Relaxed surfaces of NaLi3Hg2O4 (C222)

Miller indices refer to the conventional cell with roughly a = 5.2 Å, b = 11.3 Å, c = 5.2 Å. A slab's termination, or an adsorbate's site, needn't be the most stable one. Unless it was free, the lattice is the bulk crystal's, which may come from another functional.

A (111) slab (6 Hg, 9 Li, 3 Na and 12 O atoms), relaxed in r2SCAN with the first 10 atoms held:
30
Lattice="6.2433 0 0 -2.221 7.116 0 0 0 23.6709" pbc="T T F"
Na 4.022 3.204 10.95
Li 2.912 6.762 10.95
O 5.403 1.534 11.225
O 4.21 5.364 11.217
Hg -0.21 5.862 11.765
Hg 0.901 2.148 11.906
O 1.613 6.357 12.315
O 2.641 2.765 12.585
Li 4.022 1.248 12.721
Li 2.912 4.806 12.721
Na 0.111 0.02 7.231
Li -0.934 3.613 7.7
O 0.189 2.14 7.823
O -0.825 5.461 7.867
Hg 2.022 2.644 8.293
Hg 0.943 6.088 8.43
O 3.855 3.158 8.77
O 2.731 6.707 8.97
Li 5.183 1.548 9.203
Li 4.035 5.229 9.214
Li 2.918 2.856 14.476
Na 1.9 6.432 14.487
O 4.174 1.462 14.763
O 3.192 4.716 14.771
Hg -0.243 1.963 15.319
Hg -1.291 5.338 15.423
O 1.586 2.447 15.849
Li 2.705 0.885 16.028
Li 1.675 4.358 16.05
O 0.459 5.97 16.058

A (101) slab (12 Hg, 18 Li, 6 Na and 24 O atoms), relaxed in r2SCAN:
60
Lattice="7.4546 0 0 0 11.3217 0 0 0 24.423" pbc="T T F"
Na 1.858 5.768 7.289
O 7.447 10.581 7.531
Hg 7.393 8.612 7.617
Li 5.597 5.96 7.729
O 3.855 6.615 7.707
O 7.329 6.649 7.723
Hg 3.781 8.576 7.697
O 3.719 10.543 7.721
Li 1.9 11.136 7.773
Li 5.538 11.154 7.772
O 5.591 4.76 9.183
Hg 5.499 2.808 9.353
O 1.875 4.794 9.381
Li 0.082 5.671 9.382
Li 3.659 5.666 9.376
Li 3.72 0.005 9.51
O 5.421 0.849 9.52
O 2.022 0.863 9.534
Hg 1.954 2.83 9.476
Na 7.451 0.095 9.555
Li 1.873 5.591 11.214
Na 5.6 5.601 11.204
Hg 3.648 8.417 11.222
O 3.718 10.386 11.199
O 0.161 6.45 11.256
O 3.585 6.45 11.256
Hg 0.085 8.414 11.357
Li 5.576 11.24 11.356
Li 1.874 11.251 11.358
O 0.004 10.376 11.485
O 1.87 4.715 12.938
Hg 1.789 2.753 13.066
Li 0 5.591 13.065
Li 3.753 5.579 13.067
O 1.714 0.789 13.167
O 5.744 0.789 13.167
Hg 5.68 2.756 13.201
O 5.611 4.725 13.224
Li 0.002 11.252 13.209
Na 3.729 11.261 13.219
Li 5.609 5.666 14.913
Na 1.878 5.756 14.868
O 3.907 6.51 14.903
O 7.306 6.523 14.889
Hg 7.374 8.491 14.947
Li 1.793 0.011 15.041
Li 5.669 0.005 15.047
O 0 10.455 15.042
Hg 3.83 8.469 15.07
O 3.738 10.421 15.24
Li 7.429 5.475 16.65
Li 3.731 0.299 16.694
O 1.999 0.988 16.7
O 5.474 0.955 16.716
Hg 5.548 2.915 16.726
O 5.61 4.882 16.702
Li 3.791 5.493 16.651
Hg 1.936 2.951 16.806
O 1.882 4.92 16.892
Na 0.016 0.107 17.134
